Relaxed crystal structures

Al2N (P3m1), relaxed in r2SCAN:
{"group": "P3m1", "cell": {"a": 3.061, "c": 28.267}, "sites": [["Al", "1a", 0, 0, 0], ["N", "1a", 0, 0, 0.0677], ["Al", "1b", "1/3", "2/3", 0.0891], ["N", "1b", "1/3", "2/3", 0.1561], ["Al", "1a", 0, 0, 0.1779], ["N", "1a", 0, 0, 0.2449], ["Al", "1b", "1/3", "2/3", 0.2667], ["N", "1b", "1/3", "2/3", 0.3336], ["Al", "1a", 0, 0, 0.3555], ["N", "1a", 0, 0, 0.4224], ["Al", "1b", "1/3", "2/3", 0.4442], ["N", "1b", "1/3", "2/3", 0.5113], ["Al", "1a", 0, 0, 0.5349], ["Al", "1b", "1/3", "2/3", 0.6201], ["Al", "1c", "2/3", "1/3", 0.6966], ["Al", "1a", 0, 0, 0.7727], ["Al", "1b", "1/3", "2/3", 0.849], ["Al", "1c", "2/3", "1/3", 0.9258]]}

Al2N (R3m), relaxed in r2SCAN:
{"group": "R3m", "cell": {"a": 3.068, "c": 85.293}, "sites": [["Al", "3a", 0, 0, 0], ["N", "3a", 0, 0, 0.0224], ["Al", "3a", 0, 0, 0.3628], ["N", "3a", 0, 0, 0.385], ["Al", "3a", 0, 0, 0.0589], ["N", "3a", 0, 0, 0.0811], ["Al", "3a", 0, 0, 0.4216], ["N", "3a", 0, 0, 0.4438], ["Al", "3a", 0, 0, 0.1177], ["N", "3a", 0, 0, 0.1399], ["Al", "3a", 0, 0, 0.4805], ["N", "3a", 0, 0, 0.5027], ["Al", "3a", 0, 0, 0.1768], ["Al", "3a", 0, 0, 0.2079], ["Al", "3a", 0, 0, 0.566], ["Al", "3a", 0, 0, 0.9247], ["Al", "3a", 0, 0, 0.2831], ["Al", "3a", 0, 0, 0.642]]}

Ga2N (R3m), relaxed in r2SCAN:
{"group": "R3m", "cell": {"a": 3.205, "c": 82.814}, "sites": [["Ga", "3a", 0, 0, 0], ["N", "3a", 0, 0, 0.0236], ["Ga", "3a", 0, 0, 0.3646], ["N", "3a", 0, 0, 0.3881], ["Ga", "3a", 0, 0, 0.0626], ["N", "3a", 0, 0, 0.086], ["Ga", "3a", 0, 0, 0.4271], ["N", "3a", 0, 0, 0.4506], ["Ga", "3a", 0, 0, 0.125], ["N", "3a", 0, 0, 0.1485], ["Ga", "3a", 0, 0, 0.4896], ["N", "3a", 0, 0, 0.5131], ["Ga", "3a", 0, 0, 0.1878], ["Ga", "3a", 0, 0, 0.2179], ["Ga", "3a", 0, 0, 0.5741], ["Ga", "3a", 0, 0, 0.9312], ["Ga", "3a", 0, 0, 0.2878], ["Ga", "3a", 0, 0, 0.6446]]}

Ga2N (Cm), relaxed in r2SCAN:
{"group": "Cm", "cell": {"a": 5.522, "b": 3.187, "c": 28.611, "beta": 90.34}, "sites": [["Ga", "2a", 0, 0, 0], ["N", "2a", 0.0008, 0, 0.0685], ["Ga", "2a", 0.3348, 0, 0.0909], ["N", "2a", 0.3367, 0, 0.159], ["Ga", "2a", 0.0041, 0, 0.1816], ["N", "2a", 0.0062, 0, 0.2496], ["Ga", "2a", 0.3402, 0, 0.2722], ["N", "2a", 0.3422, 0, 0.3402], ["Ga", "2a", 0.0096, 0, 0.3628], ["N", "2a", 0.0117, 0, 0.4308], ["Ga", "2a", 0.3457, 0, 0.4535], ["N", "2a", 0.3477, 0, 0.5215], ["Ga", "2a", 0.0151, 0, 0.5451], ["Ga", "2a", 0.0179, 0, 0.6325], ["Ga", "2a", 0.3533, 0, 0.697], ["Ga", "2a", 0.3437, 0, 0.7837], ["Ga", "2a", 0.6766, 0, 0.8488], ["Ga", "2a", 0.6651, 0, 0.9369]]}

Lu2N (P-6m2), relaxed in r2SCAN:
{"group": "P-6m2", "cell": {"a": 3.375, "c": 33.491}, "sites": [["Lu", "1a", 0, 0, 0], ["N", "2h", "1/3", "2/3", 0.0428], ["Lu", "2i", "2/3", "1/3", 0.0815], ["N", "2g", 0, 0, 0.1243], ["Lu", "2h", "1/3", "2/3", 0.1619], ["N", "2i", "2/3", "1/3", 0.2066], ["Lu", "2g", 0, 0, 0.2428], ["Lu", "2i", "2/3", "1/3", 0.3325], ["Lu", "2g", 0, 0, 0.4154], ["Lu", "1f", "2/3", "1/3", 0.5]]}

HeLu12N6 (P-6m2), relaxed in r2SCAN:
{"group": "P-6m2", "cell": {"a": 3.396, "c": 33.545}, "sites": [["Lu", "1a", 0, 0, 0], ["He", "1e", "2/3", "1/3", 0], ["N", "2h", "1/3", "2/3", 0.0433], ["Lu", "2i", "2/3", "1/3", 0.0837], ["N", "2g", 0, 0, 0.1247], ["Lu", "2h", "1/3", "2/3", 0.1638], ["N", "2i", "2/3", "1/3", 0.207], ["Lu", "2g", 0, 0, 0.2438], ["Lu", "2i", "2/3", "1/3", 0.3331], ["Lu", "2g", 0, 0, 0.4157], ["Lu", "1f", "2/3", "1/3", 0.5]]}

Th2N (R-3m), relaxed in r2SCAN:
{"group": "R-3m", "cell": {"a": 3.647, "c": 18.457}, "sites": [["Th", "6c", 0, 0, 0.2549], ["N", "3a", 0, 0, 0]]}

Sc2N (I4/m), relaxed in r2SCAN:
{"group": "I4/m", "cell": {"a": 11.323, "c": 3.231}, "sites": [["N", "8h", 0.345, 0.1823, 0], ["Sc", "8h", 0.1493, 0.1874, 0], ["Sc", "8h", 0.5433, 0.1585, 0]]}

Sc2N (P63/mmc), relaxed in r2SCAN:
{"group": "P6_3/mmc", "cell": {"a": 3.191, "c": 10.938}, "sites": [["N", "2a", 0, 0, 0], ["Sc", "4f", "1/3", "2/3", 0.1114]]}

Lu2N (P63/mmc), relaxed in r2SCAN:
{"group": "P6_3/mmc", "cell": {"a": 3.349, "c": 11.56}, "sites": [["N", "2a", 0, 0, 0], ["Lu", "4f", "1/3", "2/3", 0.1122]]}

Th2N (P-3m1), relaxed in r2SCAN:
{"group": "P-3m1", "cell": {"a": 3.631, "c": 35.413}, "sites": [["Th", "1a", 0, 0, 0], ["N", "2d", "2/3", "1/3", 0.0424], ["Th", "2d", "1/3", "2/3", 0.0849], ["N", "2c", 0, 0, 0.1273], ["Th", "2d", "2/3", "1/3", 0.1694], ["N", "2d", "1/3", "2/3", 0.2125], ["Th", "2c", 0, 0, 0.2533], ["Th", "2d", "2/3", "1/3", 0.338], ["Th", "2d", "1/3", "2/3", 0.4182], ["Th", "1b", 0, 0, 0.5]]}

HeAl16 (Im-3m), relaxed in r2SCAN:
{"group": "Im-3m", "cell": {"a": 8.125}, "sites": [["He", "2a", 0, 0, 0], ["Al", "12e", 0.2725, 0, 0], ["Al", "8c", 0.25, 0.25, 0.25], ["Al", "12d", 0.25, 0, 0.5]]}
